Relaxed structures from a DFT study of an O vacancy holding one H in amorphous In-Ga-Zn oxide (In:Ga:Zn = 3:1:1)

They can include metastable forms and reference structures, such as a clean host or a free molecule. Learned potentials proposed many of the starting structures, and made any amorphous part.

A periodic cell (Ga14HIn42O97Zn14, charge +1), relaxed in r2SCAN:
168
Lattice="12.9995 0 0 0 12.9995 0 0 0 12.9995" pbc="T T T"
O 12.523 2.438 0.158
O 5.055 5.763 0.191
O 2.45 2.457 0.263
In 1.742 11.342 0.34
In 0.876 4.076 0.455
O 8.059 6.871 0.465
O 9.72 2.673 0.636
In 9.07 4.681 0.633
O 8.642 12.636 0.57
O 8.754 9.522 0.681
In 12.706 8.963 0.847
Zn 3.904 1.144 0.912
O 3.587 10.173 0.898
O 11.321 10.866 1.049
In 5.686 3.955 1.105
Ga 5.208 11.1 1.115
Zn 7.218 8.517 1.377
O 2.473 4.886 1.479
O 10.921 7.965 1.562
O 0.966 0.054 1.658
O 0.244 7.107 1.718
O 4.843 12.728 1.81
In 11.396 2.48 1.884
Zn 4.809 6.621 2.008
O 0.914 10.273 1.973
O 7.499 4.329 2.066
O 12.466 4.509 2.064
O 3.188 7.722 2.09
O 6.439 10.196 2.133
O 4.638 2.436 2.248
Ga 1.84 6.434 2.231
Ga 8.981 0.068 2.296
Ga 11.595 6.291 2.344
O 9.907 5.439 2.404
In 10.03 9.727 2.44
O 10.773 0.527 2.495
In 12.31 11.998 2.561
O 6.406 7.441 2.768
O 7.716 1.227 2.997
In 2.754 9.653 2.989
O 4.886 4.993 3.053
In 8.213 6.415 3.136
In 3.174 3.779 3.15
O 8.975 11.451 3.375
In 5.613 0.905 3.462
In 1.817 0.494 3.595
O 1.521 2.586 3.623
In 7.865 3.211 3.732
O 9.092 8.288 3.685
O 11.423 2.883 3.903
O 1.56 5.66 3.901
O 11.614 10.408 3.875
O 2.371 11.487 4.031
In 7.121 10.713 4.079
In 0.119 4.077 4.172
O 11.688 6.62 4.19
O 3.71 0.801 4.544
Zn 5.763 8.195 4.464
O 1.458 8.809 4.462
O 4.313 9.611 4.473
O 0.056 12.766 4.536
O 5.929 12.242 4.683
O 7.546 5.239 4.765
O 6.114 2.779 4.872
Zn 10.32 11.409 4.989
In 0.501 7.072 5.084
Ga 10.584 2.008 5.245
In 5.377 5.028 5.177
O 3.391 4.013 5.339
In 10.541 8.086 5.268
In 0.64 10.593 5.257
O 8.995 2.868 5.42
O 4.637 6.95 5.376
In 4.021 11.623 5.403
O 6.92 9.304 5.521
O 10.243 0.223 5.781
In 3.337 2.102 6.115
In 3.343 8.46 6.072
O 9.82 9.908 6.11
O 0.262 4.816 6.214
Zn 8.922 4.917 6.191
O 11.9 2.285 6.527
O 9.352 6.894 6.525
In 12.771 0.364 6.623
Ga 6.806 2.412 6.55
O 1.901 7.061 6.637
O 12.275 8.169 6.556
O 2.41 10.34 6.55
O 1.841 0.839 6.765
Zn 8.091 8.534 6.774
O 12.417 11.311 6.825
In 2.628 5.153 7.023
O 7.393 0.789 7.189
Ga 9.16 0.324 7.282
O 5.077 2.005 7.302
Ga 12.05 3.978 7.333
O 7.574 3.879 7.404
O 4.801 4.961 7.441
O 4.473 11.857 7.45
O 10.307 4.519 7.604
In 10.863 10.42 7.928
O 7.182 7.32 8.072
O 2.596 3.255 8.175
In 0.229 7.301 8.197
O 3.992 8.582 8.227
In 5.601 0.264 8.389
O 9.344 11.86 8.363
In 3.101 10.56 8.502
O 9.741 1.5 8.619
In 6.542 5.37 8.555
In 9.633 6.821 8.64
O 9.489 8.968 8.603
Zn 4.523 3.347 8.725
O 12.801 0.664 8.789
In 1.95 1.177 8.827
O 1.807 5.989 8.925
In 9.028 3.402 8.986
Zn 5.728 8.207 8.977
O 12.601 3.742 9.081
O 1.196 8.803 9.302
O 11.599 6.617 9.382
O 1.985 12.097 9.423
Zn 11.594 1.926 9.493
Zn 2.78 7.644 9.526
O 6.194 3.386 9.706
O 8.516 5.314 9.674
O 4.023 1.101 9.802
O 6.757 9.534 9.947
O 11.787 10.703 9.885
Zn 0.124 12.054 9.873
In 1.503 4.209 9.963
O 6.698 12.494 9.97
Ga 8.565 9.418 10.115
In 8.788 12.877 10.136
O 5.856 6.344 10.332
O 4.173 10.78 10.371
O 1.573 2.124 10.694
O 10.531 3.144 10.676
Zn 12.992 9.24 10.704
Ga 5.931 10.965 10.694
O 3.541 4.433 10.76
In 11.563 5.014 10.784
Zn 3.373 12.446 10.793
O 8.868 7.786 10.894
O 8.222 1.758 11.067
O 3.758 7.612 11.165
O 8.984 10.909 11.233
O 10.539 0.323 11.314
Ga 6.768 2.834 11.344
In 3.586 2.455 11.455
Ga 4.417 5.913 11.464
In 7.58 6.218 11.472
O 0.452 4.927 11.628
O 0.169 12.204 11.95
Ga 9.874 1.93 11.984
O 11.553 9.04 12.018
In 11.144 11.32 11.962
O 7.422 4.278 12.308
O 10.375 5.729 12.333
O 1.231 9.537 12.31
O 5.385 2.421 12.53
O 6.261 10.986 12.531
In 0.932 1.072 12.591
O 2.911 12.929 12.555
In 9.94 7.802 12.699
H 1.934 6.785 12.907
In 2.84 8.312 12.877
Ga 8.081 11.07 12.952

A periodic cell (Ga14HIn42O97Zn14, charge +1), relaxed in HSE06:
168
Lattice="12.9995 0 0 0 12.9995 0 0 0 12.9995" pbc="T T T"
O 12.571 2.416 0.205
O 5.033 5.731 0.201
O 2.478 2.446 0.252
O 8.051 6.877 0.436
In 1.732 11.326 0.352
In 0.87 4.068 0.464
O 9.756 2.709 0.617
In 9.063 4.698 0.641
O 8.609 12.636 0.594
O 8.755 9.53 0.7
In 12.697 8.964 0.849
Zn 3.94 1.141 0.884
O 3.578 10.158 0.904
O 11.324 10.88 1.04
In 5.699 3.947 1.096
Ga 5.199 11.083 1.109
Zn 7.214 8.506 1.363
O 2.443 4.863 1.506
O 10.92 7.976 1.56
O 0.964 0.033 1.675
O 0.233 7.106 1.705
O 4.863 12.722 1.788
In 11.396 2.478 1.884
Zn 4.801 6.604 2.01
O 0.914 10.254 1.968
O 7.498 4.302 2.055
O 12.454 4.514 2.07
O 3.176 7.712 2.103
O 6.412 10.171 2.133
O 4.668 2.431 2.24
Ga 1.823 6.429 2.227
Ga 8.967 0.067 2.309
O 9.89 5.466 2.401
Ga 11.589 6.303 2.356
In 10.04 9.73 2.445
O 10.757 0.531 2.486
In 12.292 12.014 2.555
O 6.412 7.424 2.759
O 7.704 1.225 3.015
In 2.723 9.632 3.002
In 3.205 3.755 3.138
O 4.882 4.982 3.065
In 8.217 6.431 3.164
In 5.612 0.884 3.444
O 8.962 11.444 3.371
In 1.818 0.483 3.593
O 1.57 2.576 3.624
In 7.829 3.212 3.736
O 9.115 8.286 3.693
O 11.6 10.451 3.85
O 11.538 2.802 3.9
O 1.535 5.683 3.903
In 7.121 10.71 4.05
O 2.38 11.484 4.026
In 0.165 4.064 4.151
O 11.683 6.655 4.191
Zn 5.733 8.2 4.438
O 3.714 0.794 4.534
O 1.416 8.832 4.486
O 4.273 9.591 4.481
O 5.915 12.217 4.646
O 0.078 12.762 4.554
O 7.52 5.251 4.758
O 6.11 2.785 4.894
Zn 10.311 11.413 4.994
In 0.492 7.077 5.092
Ga 10.605 2.005 5.227
In 5.363 5.045 5.179
O 9.068 2.951 5.339
O 3.391 4.008 5.342
In 10.536 8.081 5.294
In 0.657 10.627 5.263
O 4.639 6.96 5.395
In 4.03 11.604 5.38
O 6.923 9.301 5.474
O 10.186 0.24 5.761
In 3.344 2.095 6.093
In 3.333 8.451 6.096
O 9.855 9.906 6.122
O 0.279 4.767 6.196
Zn 8.933 4.907 6.164
O 9.331 6.896 6.535
In 12.803 0.366 6.638
O 11.879 2.246 6.555
Ga 6.76 2.429 6.579
O 1.906 7.039 6.629
O 12.258 8.089 6.58
O 2.425 10.345 6.554
Zn 8.033 8.484 6.745
O 1.852 0.869 6.783
O 12.414 11.322 6.822
In 2.622 5.137 7.023
O 7.38 0.811 7.189
Ga 9.147 0.347 7.283
O 5.052 1.997 7.313
Ga 12.071 3.951 7.322
O 7.584 3.875 7.399
O 4.81 4.958 7.434
O 4.499 11.874 7.414
O 10.336 4.519 7.572
In 10.853 10.449 7.94
O 7.144 7.323 8.073
O 2.589 3.267 8.191
In 0.216 7.263 8.212
O 3.977 8.602 8.245
In 5.601 0.264 8.391
O 9.35 11.89 8.367
In 3.154 10.601 8.479
O 9.721 1.517 8.627
In 6.544 5.372 8.553
In 9.648 6.847 8.635
O 9.515 8.978 8.627
Zn 4.513 3.359 8.721
O 12.821 0.667 8.796
In 1.961 1.192 8.838
In 9.076 3.442 8.938
O 1.799 5.973 8.916
Zn 5.715 8.21 9.015
O 12.601 3.732 9.077
O 1.143 8.75 9.321
O 11.586 6.583 9.389
O 2.004 12.103 9.403
Zn 11.591 1.925 9.48
Zn 2.756 7.656 9.537
O 8.526 5.333 9.635
O 6.182 3.414 9.707
O 4.028 1.112 9.813
O 11.791 10.722 9.892
Zn 0.145 12.059 9.88
In 1.493 4.208 9.965
O 6.769 9.542 9.955
O 6.71 12.496 9.95
Ga 8.575 9.422 10.125
In 8.79 12.885 10.142
O 5.868 6.344 10.346
O 4.205 10.819 10.34
O 1.586 2.125 10.7
O 10.517 3.153 10.665
Zn 12.966 9.23 10.715
Ga 5.954 10.976 10.696
O 3.527 4.449 10.768
In 11.553 5.01 10.801
Zn 3.368 12.457 10.796
O 8.876 7.795 10.902
O 8.202 1.733 11.1
O 3.746 7.605 11.178
O 8.985 10.917 11.24
O 10.524 0.328 11.325
Ga 6.778 2.85 11.331
In 3.59 2.483 11.447
In 7.612 6.214 11.448
Ga 4.424 5.914 11.471
O 0.435 4.894 11.634
Ga 9.854 1.941 11.974
O 11.537 9.049 12.033
In 11.154 11.332 11.962
O 0.177 12.213 11.957
O 7.446 4.29 12.288
O 10.354 5.736 12.326
O 1.224 9.528 12.322
O 5.389 2.444 12.512
O 6.267 10.981 12.533
In 0.964 1.063 12.604
O 2.901 12.897 12.567
In 9.933 7.807 12.709
H 1.948 6.772 12.937
In 2.825 8.307 12.884
Ga 8.086 11.071 12.959
